Relaxed surfaces of Sc5S6 (C2/m)

Miller indices refer to the conventional cell with roughly a = 6.4 Å, b = 11.0 Å, c = 6.4 Å, beta = 109.5°. A slab's termination, or an adsorbate's site, needn't be the most stable one. Unless it was free, the lattice is the bulk crystal's, which may come from another functional.

A (131) slab with H added as an adsorbate (1 H, 18 S and 15 Sc atoms), relaxed in RPBE with the first 22 atoms held:
34
Lattice="8.2939 0 0 3.3121 9.9724 0 0 0 20.2024" pbc="T T F"
S 1.671 4.99 5.828
S 6.628 3.4 6.119
S 4.997 6.653 6.121
S 3.223 1.699 6.157
S 8.292 8.243 6.16
S 3.411 9.928 6.163
Sc 9.062 2.481 6.392
Sc 4.147 4.12 6.367
Sc 7.501 5.809 6.414
Sc 10.778 7.497 6.394
Sc 5.859 9.164 6.431
S 5.79 0.83 8.761
Sc 3.275 1.667 8.841
Sc 6.635 3.3 8.835
S 4.127 4.168 8.826
Sc 0 0 8.851
S 9.115 2.527 8.851
S 7.479 5.804 8.877
Sc 4.971 6.672 8.868
S 2.491 7.445 8.851
Sc 8.331 8.306 8.862
S 5.816 9.142 8.942
Sc 5.748 0.814 11.277
Sc 0.835 2.483 11.314
Sc 4.105 4.166 11.298
Sc 2.535 7.495 11.313
S 8.195 0.052 11.53
S 3.32 1.727 11.533
S 6.608 3.301 11.543
S 4.938 6.576 11.534
S 8.392 8.307 11.534
Sc 7.464 5.874 11.684
S 1.69 4.968 11.797
H 7.331 5.753 13.497

A (131) slab with H added as an adsorbate (1 H, 18 S and 15 Sc atoms), relaxed in RPBE with the first 22 atoms held:
34
Lattice="8.2939 0 0 3.3121 9.9724 0 0 0 20.2024" pbc="T T F"
S 1.671 4.99 5.828
S 6.628 3.4 6.119
S 4.997 6.653 6.121
S 3.223 1.699 6.157
S 8.292 8.243 6.16
S 3.411 9.928 6.163
Sc 9.062 2.481 6.392
Sc 4.147 4.12 6.367
Sc 7.501 5.809 6.414
Sc 10.778 7.497 6.394
Sc 5.859 9.164 6.431
S 5.79 0.83 8.761
Sc 3.275 1.667 8.841
Sc 6.635 3.3 8.835
S 4.127 4.168 8.826
Sc 0 0 8.851
S 9.115 2.527 8.851
S 7.479 5.804 8.877
Sc 4.971 6.672 8.868
S 2.491 7.445 8.851
Sc 8.331 8.306 8.862
S 5.816 9.142 8.942
Sc 5.746 0.744 11.271
Sc 0.92 2.483 11.311
Sc 10.758 7.436 11.314
S 6.72 3.136 11.441
S 4.9 6.831 11.419
S 8.194 0.02 11.511
Sc 4.343 4.292 11.5
Sc 7.239 5.769 11.517
S 8.326 8.242 11.546
S 3.394 1.812 11.55
S 9.941 4.978 11.917
H 5.827 4.998 12.815

A (131) slab with OH added as an adsorbate (1 H, 1 O, 18 S and 15 Sc atoms), relaxed in RPBE with the first 22 atoms held:
35
Lattice="8.2939 0 0 3.3121 9.9724 0 0 0 20.2024" pbc="T T F"
S 1.671 4.99 5.828
S 6.628 3.4 6.119
S 4.997 6.653 6.121
S 3.223 1.699 6.157
S 8.292 8.243 6.16
S 3.411 9.928 6.163
Sc 9.062 2.481 6.392
Sc 4.147 4.12 6.367
Sc 7.501 5.809 6.414
Sc 10.778 7.497 6.394
Sc 5.859 9.164 6.431
S 5.79 0.83 8.761
Sc 3.275 1.667 8.841
Sc 6.635 3.3 8.835
S 4.127 4.168 8.826
Sc 0 0 8.851
S 9.115 2.527 8.851
S 7.479 5.804 8.877
Sc 4.971 6.672 8.868
S 2.491 7.445 8.851
Sc 8.331 8.306 8.862
S 5.816 9.142 8.942
Sc 5.749 0.818 11.275
Sc 0.836 2.482 11.308
Sc 4.107 4.16 11.289
Sc 2.531 7.501 11.305
S 8.193 0.052 11.541
S 3.322 1.723 11.54
S 6.613 3.313 11.541
S 4.94 6.573 11.529
S 8.387 8.308 11.523
S 1.696 4.966 11.819
Sc 7.466 5.889 11.939
O 7.347 5.905 13.814
H 6.841 6.376 14.489

A (131) slab (18 S and 15 Sc atoms), relaxed in RPBE with the first 22 atoms held:
33
Lattice="8.2939 0 0 3.3121 9.9724 0 0 0 20.2024" pbc="T T F"
S 1.671 4.99 5.828
S 6.628 3.4 6.119
S 4.997 6.653 6.121
S 3.223 1.699 6.157
S 8.292 8.243 6.16
S 3.411 9.928 6.163
Sc 9.062 2.481 6.392
Sc 4.147 4.12 6.367
Sc 7.501 5.809 6.414
Sc 10.778 7.497 6.394
Sc 5.859 9.164 6.431
S 5.79 0.83 8.761
Sc 3.275 1.667 8.841
Sc 6.635 3.3 8.835
S 4.127 4.168 8.826
Sc 0 0 8.851
S 9.115 2.527 8.851
S 7.479 5.804 8.877
Sc 4.971 6.672 8.868
S 2.491 7.445 8.851
Sc 8.331 8.306 8.862
S 5.816 9.142 8.942
Sc 5.747 0.806 11.272
Sc 0.829 2.473 11.309
Sc 4.107 4.16 11.287
Sc 7.459 5.855 11.333
Sc 2.545 7.49 11.309
S 8.196 0.043 11.539
S 3.318 1.727 11.546
S 8.382 8.274 11.548
S 6.612 3.319 11.583
S 4.978 6.569 11.586
S 9.938 4.981 11.87

A (10-1) slab with H added as an adsorbate (1 H, 18 S and 15 Sc atoms), relaxed in RPBE with the first 22 atoms held:
34
Lattice="7.4225 0 0 0 11.1292 0 0 0 20.1669" pbc="T T F"
S 0.014 0 5.787
S 3.683 0 6.059
S 3.768 3.636 6.143
S 7.355 3.655 6.141
S 3.768 7.493 6.143
S 7.355 7.474 6.141
Sc 1.833 1.876 6.343
Sc 1.833 9.254 6.343
Sc 5.578 1.815 6.392
Sc 5.558 5.565 6.393
Sc 5.578 9.314 6.392
Sc 3.699 0 8.833
S 1.83 1.827 8.806
Sc 3.699 3.734 8.833
Sc 7.41 3.705 8.833
S 1.836 5.565 8.755
Sc 3.699 7.395 8.833
Sc 7.41 7.424 8.833
S 1.83 9.302 8.806
S 5.568 1.827 8.861
S 5.563 5.565 8.912
S 5.568 9.302 8.861
Sc 1.814 1.831 11.273
Sc 5.577 1.873 11.332
Sc 1.84 5.545 11.278
Sc 1.823 9.317 11.286
S 3.639 3.641 11.51
S 0.035 3.671 11.522
S 0.076 7.454 11.497
S 3.597 7.469 11.469
S 3.705 0.021 11.569
Sc 5.576 9.237 11.662
S 7.421 0.039 11.804
H 5.415 9.202 13.481

A (10-1) slab with H added as an adsorbate (1 H, 18 S and 15 Sc atoms), relaxed in RPBE with the first 22 atoms held:
34
Lattice="7.4225 0 0 0 11.1292 0 0 0 20.1669" pbc="T T F"
S 0.014 0 5.787
S 3.683 0 6.059
S 3.768 3.636 6.143
S 7.355 3.655 6.141
S 3.768 7.493 6.143
S 7.355 7.474 6.141
Sc 1.833 1.876 6.343
Sc 1.833 9.254 6.343
Sc 5.578 1.815 6.392
Sc 5.558 5.565 6.393
Sc 5.578 9.314 6.392
Sc 3.699 0 8.833
S 1.83 1.827 8.806
Sc 3.699 3.734 8.833
Sc 7.41 3.705 8.833
S 1.836 5.565 8.755
Sc 3.699 7.395 8.833
Sc 7.41 7.424 8.833
S 1.83 9.302 8.806
S 5.568 1.827 8.861
S 5.563 5.565 8.912
S 5.568 9.302 8.861
Sc 1.798 5.565 11.263
Sc 5.592 9.222 11.322
Sc 1.751 9.297 11.274
S 3.702 3.898 11.354
Sc 2.094 1.88 11.469
Sc 5.367 1.863 11.507
S 0.106 3.568 11.534
S 0.009 7.428 11.534
S 3.592 7.488 11.495
S 3.704 10.938 11.46
S 7.366 11.109 11.906
H 3.778 1.888 12.806

A (10-1) slab with OH added as an adsorbate (1 H, 1 O, 18 S and 15 Sc atoms), relaxed in RPBE with the first 22 atoms held:
35
Lattice="7.4225 0 0 0 11.1292 0 0 0 20.1669" pbc="T T F"
S 0.014 0 5.787
S 3.683 0 6.059
S 3.768 3.636 6.143
S 7.355 3.655 6.141
S 3.768 7.493 6.143
S 7.355 7.474 6.141
Sc 1.833 1.876 6.343
Sc 1.833 9.254 6.343
Sc 5.578 1.815 6.392
Sc 5.558 5.565 6.393
Sc 5.578 9.314 6.392
Sc 3.699 0 8.833
S 1.83 1.827 8.806
Sc 3.699 3.734 8.833
Sc 7.41 3.705 8.833
S 1.836 5.565 8.755
Sc 3.699 7.395 8.833
Sc 7.41 7.424 8.833
S 1.83 9.302 8.806
S 5.568 1.827 8.861
S 5.563 5.565 8.912
S 5.568 9.302 8.861
Sc 1.82 1.799 11.273
Sc 5.561 1.839 11.328
Sc 1.82 9.33 11.273
Sc 5.561 9.29 11.328
S 0.02 3.608 11.483
S 3.651 3.588 11.481
S 0.02 7.521 11.483
S 3.651 7.541 11.481
S 3.709 0 11.611
Sc 1.84 5.565 11.774
S 7.382 0 11.877
O 1.793 5.565 13.654
H 1.154 5.565 14.377

A (10-1) slab (18 S and 15 Sc atoms), relaxed in RPBE with the first 22 atoms held:
33
Lattice="7.4225 0 0 0 11.1292 0 0 0 20.1669" pbc="T T F"
S 0.014 0 5.787
S 3.683 0 6.059
S 3.768 3.636 6.143
S 7.355 3.655 6.141
S 3.768 7.493 6.143
S 7.355 7.474 6.141
Sc 1.833 1.876 6.343
Sc 1.833 9.254 6.343
Sc 5.578 1.815 6.392
Sc 5.558 5.565 6.393
Sc 5.578 9.314 6.392
Sc 3.699 0 8.833
S 1.83 1.827 8.806
Sc 3.699 3.734 8.833
Sc 7.41 3.705 8.833
S 1.836 5.565 8.755
Sc 3.699 7.395 8.833
Sc 7.41 7.424 8.833
S 1.83 9.302 8.806
S 5.568 1.827 8.861
S 5.563 5.565 8.912
S 5.568 9.302 8.861
Sc 1.822 1.813 11.277
Sc 5.569 1.871 11.326
Sc 1.845 5.565 11.272
Sc 1.822 9.316 11.277
Sc 5.569 9.258 11.326
S 3.632 3.636 11.523
S 0.046 3.654 11.524
S 0.046 7.475 11.524
S 3.632 7.494 11.523
S 3.717 0 11.607
S 7.387 0 11.876

A (131) slab with O added as an adsorbate (1 O, 18 S and 15 Sc atoms), relaxed in RPBE with the first 22 atoms held:
34
Lattice="8.2939 0 0 3.3121 9.9724 0 0 0 20.2024" pbc="T T F"
S 1.671 4.99 5.828
S 6.628 3.4 6.119
S 4.997 6.653 6.121
S 3.223 1.699 6.157
S 8.292 8.243 6.16
S 3.411 9.928 6.163
Sc 9.062 2.481 6.392
Sc 4.147 4.12 6.367
Sc 7.501 5.809 6.414
Sc 10.778 7.497 6.394
Sc 5.859 9.164 6.431
S 5.79 0.83 8.761
Sc 3.275 1.667 8.841
Sc 6.635 3.3 8.835
S 4.127 4.168 8.826
Sc 0 0 8.851
S 9.115 2.527 8.851
S 7.479 5.804 8.877
Sc 4.971 6.672 8.868
S 2.491 7.445 8.851
Sc 8.331 8.306 8.862
S 5.816 9.142 8.942
O 8.025 8.555 10.804
Sc 9.086 2.542 11.308
Sc 4.215 4.113 11.3
S 8.261 0.053 11.446
Sc 5.633 0.29 11.496
S 3.305 1.723 11.545
S 6.566 3.078 11.516
Sc 2.884 7.484 11.532
S 5.218 6.536 11.618
S 1.712 5.069 11.773
Sc 7.947 6.876 11.797
S 9.381 8.257 13.274

A (131) slab with O added as an adsorbate (1 O, 18 S and 15 Sc atoms), relaxed in RPBE with the first 22 atoms held:
34
Lattice="8.2939 0 0 3.3121 9.9724 0 0 0 20.2024" pbc="T T F"
S 1.671 4.99 5.828
S 6.628 3.4 6.119
S 4.997 6.653 6.121
S 3.223 1.699 6.157
S 8.292 8.243 6.16
S 3.411 9.928 6.163
Sc 9.062 2.481 6.392
Sc 4.147 4.12 6.367
Sc 7.501 5.809 6.414
Sc 10.778 7.497 6.394
Sc 5.859 9.164 6.431
S 5.79 0.83 8.761
Sc 3.275 1.667 8.841
Sc 6.635 3.3 8.835
S 4.127 4.168 8.826
Sc 0 0 8.851
S 9.115 2.527 8.851
S 7.479 5.804 8.877
Sc 4.971 6.672 8.868
S 2.491 7.445 8.851
Sc 8.331 8.306 8.862
S 5.816 9.142 8.942
Sc 5.722 0.748 11.289
Sc 0.926 2.505 11.333
Sc 10.719 7.491 11.327
S 6.674 3.249 11.406
S 4.902 6.624 11.412
S 8.186 0.046 11.547
S 3.42 1.9 11.601
S 8.318 8.25 11.575
S 9.904 4.986 12.335
Sc 4.268 4.354 12.362
Sc 7.053 5.606 12.415
O 5.711 4.917 13.571

A (131) slab with CO added as an adsorbate (1 C, 1 O, 18 S and 15 Sc atoms), relaxed in RPBE with the first 22 atoms held:
35
Lattice="8.2939 0 0 3.3121 9.9724 0 0 0 20.2024" pbc="T T F"
S 1.671 4.99 5.828
S 6.628 3.4 6.119
S 4.997 6.653 6.121
S 3.223 1.699 6.157
S 8.292 8.243 6.16
S 3.411 9.928 6.163
Sc 9.062 2.481 6.392
Sc 4.147 4.12 6.367
Sc 7.501 5.809 6.414
Sc 10.778 7.497 6.394
Sc 5.859 9.164 6.431
S 5.79 0.83 8.761
Sc 3.275 1.667 8.841
Sc 6.635 3.3 8.835
S 4.127 4.168 8.826
Sc 0 0 8.851
S 9.115 2.527 8.851
S 7.479 5.804 8.877
Sc 4.971 6.672 8.868
S 2.491 7.445 8.851
Sc 8.331 8.306 8.862
S 5.816 9.142 8.942
Sc 5.746 0.813 11.271
Sc 0.83 2.477 11.307
Sc 4.092 4.158 11.286
Sc 2.531 7.496 11.307
Sc 7.432 5.874 11.435
S 8.197 0.048 11.535
S 3.313 1.725 11.543
S 8.386 8.306 11.533
S 6.601 3.306 11.568
S 4.938 6.58 11.559
S 1.665 4.973 11.831
C 7.288 6.008 13.76
O 7.176 6.123 14.898

A (10-1) slab with O added as an adsorbate (1 O, 18 S and 15 Sc atoms), relaxed in RPBE with the first 22 atoms held:
34
Lattice="7.4225 0 0 0 11.1292 0 0 0 20.1669" pbc="T T F"
S 0.014 0 5.787
S 3.683 0 6.059
S 3.768 3.636 6.143
S 7.355 3.655 6.141
S 3.768 7.493 6.143
S 7.355 7.474 6.141
Sc 1.833 1.876 6.343
Sc 1.833 9.254 6.343
Sc 5.578 1.815 6.392
Sc 5.558 5.565 6.393
Sc 5.578 9.314 6.392
Sc 3.699 0 8.833
S 1.83 1.827 8.806
Sc 3.699 3.734 8.833
Sc 7.41 3.705 8.833
S 1.836 5.565 8.755
Sc 3.699 7.395 8.833
Sc 7.41 7.424 8.833
S 1.83 9.302 8.806
S 5.568 1.827 8.861
S 5.563 5.565 8.912
S 5.568 9.302 8.861
O 3.826 4.006 10.776
Sc 1.814 9.183 11.301
Sc 5.602 9.15 11.347
Sc 1.522 1.583 11.465
S 7.304 3.553 11.469
Sc 2.239 5.02 11.489
S 0.045 7.387 11.464
S 3.642 7.381 11.529
Sc 4.775 2.51 11.643
S 3.734 11.117 11.556
S 0.011 10.846 12.076
S 2.823 3.006 13.177

A (10-1) slab with O added as an adsorbate (1 O, 18 S and 15 Sc atoms), relaxed in RPBE with the first 22 atoms held:
34
Lattice="7.4225 0 0 0 11.1292 0 0 0 20.1669" pbc="T T F"
S 0.014 0 5.787
S 3.683 0 6.059
S 3.768 3.636 6.143
S 7.355 3.655 6.141
S 3.768 7.493 6.143
S 7.355 7.474 6.141
Sc 1.833 1.876 6.343
Sc 1.833 9.254 6.343
Sc 5.578 1.815 6.392
Sc 5.558 5.565 6.393
Sc 5.578 9.314 6.392
Sc 3.699 0 8.833
S 1.83 1.827 8.806
Sc 3.699 3.734 8.833
Sc 7.41 3.705 8.833
S 1.836 5.565 8.755
Sc 3.699 7.395 8.833
Sc 7.41 7.424 8.833
S 1.83 9.302 8.806
S 5.568 1.827 8.861
S 5.563 5.565 8.912
S 5.568 9.302 8.861
Sc 1.789 5.591 11.293
Sc 5.606 9.237 11.348
Sc 1.721 9.319 11.288
S 3.719 3.826 11.353
S 3.705 11.058 11.4
S 0.002 7.431 11.529
S 3.585 7.536 11.515
S 0.202 3.56 11.709
Sc 5.291 1.907 12.226
S 7.353 11.058 12.202
Sc 2.239 1.918 12.252
O 3.81 1.914 13.434

A (10-1) slab with CO added as an adsorbate (1 C, 1 O, 18 S and 15 Sc atoms), relaxed in RPBE with the first 22 atoms held:
35
Lattice="7.4225 0 0 0 11.1292 0 0 0 20.1669" pbc="T T F"
S 0.014 0 5.787
S 3.683 0 6.059
S 3.768 3.636 6.143
S 7.355 3.655 6.141
S 3.768 7.493 6.143
S 7.355 7.474 6.141
Sc 1.833 1.876 6.343
Sc 1.833 9.254 6.343
Sc 5.578 1.815 6.392
Sc 5.558 5.565 6.393
Sc 5.578 9.314 6.392
Sc 3.699 0 8.833
S 1.83 1.827 8.806
Sc 3.699 3.734 8.833
Sc 7.41 3.705 8.833
S 1.836 5.565 8.755
Sc 3.699 7.395 8.833
Sc 7.41 7.424 8.833
S 1.83 9.302 8.806
S 5.568 1.827 8.861
S 5.563 5.565 8.912
S 5.568 9.302 8.861
Sc 1.82 1.804 11.274
Sc 5.57 1.869 11.323
Sc 1.82 9.326 11.273
Sc 5.57 9.26 11.324
Sc 1.847 5.565 11.365
S 0.033 3.628 11.505
S 3.648 3.611 11.503
S 0.033 7.501 11.505
S 3.648 7.519 11.503
S 3.719 0 11.606
S 7.388 0 11.876
C 1.841 5.563 13.698
O 1.837 5.563 14.848

A (10-1) slab with CO added as an adsorbate (1 C, 1 O, 18 S and 15 Sc atoms), relaxed in RPBE with the first 22 atoms held:
35
Lattice="7.4225 0 0 0 11.1292 0 0 0 20.1669" pbc="T T F"
S 0.014 0 5.787
S 3.683 0 6.059
S 3.768 3.636 6.143
S 7.355 3.655 6.141
S 3.768 7.493 6.143
S 7.355 7.474 6.141
Sc 1.833 1.876 6.343
Sc 1.833 9.254 6.343
Sc 5.578 1.815 6.392
Sc 5.558 5.565 6.393
Sc 5.578 9.314 6.392
Sc 3.699 0 8.833
S 1.83 1.827 8.806
Sc 3.699 3.734 8.833
Sc 7.41 3.705 8.833
S 1.836 5.565 8.755
Sc 3.699 7.395 8.833
Sc 7.41 7.424 8.833
S 1.83 9.302 8.806
S 5.568 1.827 8.861
S 5.563 5.565 8.912
S 5.568 9.302 8.861
Sc 1.82 1.813 11.273
Sc 5.567 1.872 11.323
Sc 1.844 5.565 11.284
Sc 1.82 9.316 11.273
Sc 5.567 9.257 11.323
S 3.631 3.634 11.521
S 0.043 3.652 11.522
S 0.043 7.477 11.522
S 3.631 7.495 11.521
S 3.716 0 11.606
S 7.385 0 11.875
O 1.804 5.565 14.681
C 1.734 5.565 15.819
